Relaxed structures: Im-3m Li(100) on Fd-3m YNi2(100)

2 cells of Li(100) on 1 of YNi2(100), with [011] along [011]; the film is strained by +2.2% and +2.2% in the plane and −3.1% along its normal. The learned potential PET-MAD placed the film on the substrate, for up to three pairs of terminations. DFT then relaxed up to 6 Å on each side of the interface, with the rest of the substrate held and the rest of the film rigid, and the same atoms of each slab alone.

The interface (Li14Ni14Y7), relaxed in r2SCAN+rVV10:
35
Lattice="5.0211 0 0 0 5.0211 0 0 0 35.84" pbc="T T F"
Y 0.005 2.504 6.818
Ni 2.514 1.234 7.861
Ni 2.513 3.778 7.857
Y 0.001 5.015 8.709
Ni 1.228 2.508 9.494
Ni 3.79 2.509 9.495
Y 2.512 0 10.446
Ni 0.001 1.257 11.304
Ni 0.001 3.762 11.302
Y 2.511 2.511 12.185
Ni 1.255 0 13.073
Ni 3.766 0 13.073
Y 0.001 2.51 13.953
Ni 2.515 1.255 14.844
Ni 2.515 3.765 14.844
Y 0.016 0 15.724
Ni 1.272 2.51 16.599
Ni 3.757 2.51 16.588
Y 2.537 0 17.555
Ni 0.003 1.272 18.27
Ni 0.003 3.748 18.27
Li 2.573 2.51 19.099
Li 1.101 5.021 20.229
Li 0.085 2.51 20.539
Li 3.617 5.02 20.551
Li 2.638 2.507 22.272
Li 0.286 5.016 22.791
Li 0.222 2.506 24.123
Li 2.732 5.017 24.123
Li 2.73 2.508 25.759
Li 0.219 5.019 25.759
Li 2.729 0.002 27.365
Li 0.218 2.513 27.365
Li 0.215 0.004 29.154
Li 2.725 2.514 29.154

The strained slab of Im-3m Li(100) alone (Li14), relaxed in r2SCAN+rVV10:
14
Lattice="5.0211 0 0 0 5.0211 0 0 0 24" pbc="T T F"
Li 0.264 0 6.967
Li 2.774 2.51 6.967
Li 0.267 2.509 8.756
Li 2.777 5.019 8.756
Li 2.779 2.504 10.363
Li 0.269 5.015 10.363
Li 0.27 2.502 12.002
Li 2.78 5.013 12.002
Li 2.778 2.504 13.638
Li 0.268 5.015 13.638
Li 0.267 2.509 15.245
Li 2.777 5.02 15.245
Li 0.263 0 17.033
Li 2.774 2.51 17.033

The interface (Li14Ni14Y7), relaxed in r2SCAN+rVV10:
35
Lattice="5.0211 0 0 0 5.0211 0 0 0 35.84" pbc="T T F"
Ni 2.512 1.238 6.772
Ni 2.514 3.786 6.769
Y 0.001 0 7.085
Ni 1.231 2.511 8.347
Ni 3.794 2.511 8.345
Y 2.513 5.019 9.139
Ni 0.001 1.236 10.042
Ni 0.002 3.783 10.043
Y 2.511 2.508 10.918
Ni 1.255 0 11.812
Ni 3.766 0 11.812
Y 5.018 2.51 12.679
Ni 2.51 1.26 13.571
Ni 2.51 3.759 13.57
Y 0.011 5.021 14.433
Ni 1.254 2.509 15.367
Ni 3.739 2.509 15.37
Y 2.53 5.017 16.173
Ni 5.017 1.259 17.081
Ni 5.017 3.757 17.081
Y 2.437 2.506 17.985
Li 0.763 5.018 19.146
Li 4.801 2.508 19.63
Li 3.392 5.012 20.419
Li 1.85 2.497 21.233
Li 1.112 5.003 22.374
Li 4.118 2.489 22.525
Li 1.329 2.487 24.202
Li 3.839 4.997 24.202
Li 3.837 2.489 25.838
Li 1.327 4.999 25.838
Li 1.326 2.494 27.445
Li 3.836 5.004 27.445
Li 3.833 2.495 29.233
Li 1.322 5.006 29.233
